Relaxed point defects in Co9Si4B2 (I-42m)

Each is one defect in a periodic cell, named by the atoms that it adds and removes. Nearby atoms may have rearranged, and its site needn't be the most stable one. Unless it was free, the lattice is the bulk crystal's, which may come from another functional.

One interstitial B atom (B11Co45Si20, net moment 32.6 μB), relaxed in r2SCAN with the lattice free:
76
Lattice="-4.2414 -4.2447 -6.2745 0.0149 8.4725 -4.1816 8.4907 8.4849 -8.3684" pbc="T T T"
Co 2.546 9.146 -15.755
Co 4.935 10.221 -15.678
B 4.294 8.482 -14.697
Co 4.278 12.716 -14.651
Si 1.371 9.809 -13.822
Si 7.201 15.628 -13.78
Co 2.544 7.832 -13.655
Co 0.683 5.967 -13.648
Co 4.887 6.731 -13.64
Co 3.619 10.196 -13.639
Co 6.783 13.368 -13.632
Si 2.954 5.541 -13.462
Si 5.587 11.403 -13.423
B 0.037 4.242 -12.557
Co 0.109 8.41 -12.581
B 4.266 8.487 -12.566
B 1.607 6.909 -12.172
Si 2.952 2.947 -11.706
Si -2.847 5.558 -11.676
Si 5.564 5.556 -11.7
Si 2.956 11.367 -11.708
Si 5.602 14.032 -11.716
Co 6 7.82 -11.552
Co 0.695 2.521 -11.544
Co 1.76 4.956 -11.506
Co -0.554 6.016 -11.517
Co 3.552 6.75 -11.508
Co 2.496 9.066 -11.527
Co 4.931 10.202 -11.507
Co 6.783 12.058 -11.5
Co 7.869 14.46 -11.546
Si 7.201 9.791 -11.344
Si 0.628 7.875 -10.553
B 0.054 4.251 -10.464
B 4.256 8.457 -10.481
Co 4.275 12.717 -10.5
Co 1.774 3.591 -9.456
Co 4.918 6.735 -9.467
Co 3.646 10.212 -9.481
Co -2.453 0.647 -9.393
Co -0.616 2.487 -9.395
Co -1.703 4.856 -9.445
Co 2.559 7.81 -9.351
Co 6.018 9.125 -9.422
Co 7.875 10.974 -9.426
Co 0.696 5.942 -9.347
Si 5.618 11.397 -9.321
Si -2.895 2.909 -9.233
Si 2.965 5.543 -9.214
Co 0.052 8.455 -8.433
B 4.292 8.458 -8.39
B 0.039 4.211 -8.348
Si 2.962 11.4 -7.554
Co -2.463 -0.669 -7.352
Co 6.017 7.828 -7.366
Co 0.692 2.485 -7.345
Co -1.709 3.577 -7.303
Co 1.776 4.892 -7.297
Co -0.631 5.965 -7.337
Co 3.626 6.743 -7.297
Co 2.564 9.145 -7.339
Si -1.296 1.319 -7.208
Si 1.351 7.165 -7.102
B 0.026 4.232 -6.283
Si -1.409 -1.404 -5.273
Si 1.421 1.428 -5.276
Co 1.774 3.623 -5.269
Co -2.481 0.654 -5.232
Co -0.638 2.497 -5.224
Co 0.694 5.979 -5.205
Co 2.554 7.832 -5.209
Si 2.969 5.569 -5.068
B 0.028 4.239 -4.19
Co 0.049 8.466 -4.213
Co 0.688 2.494 -3.179
B 0.039 4.239 -2.113
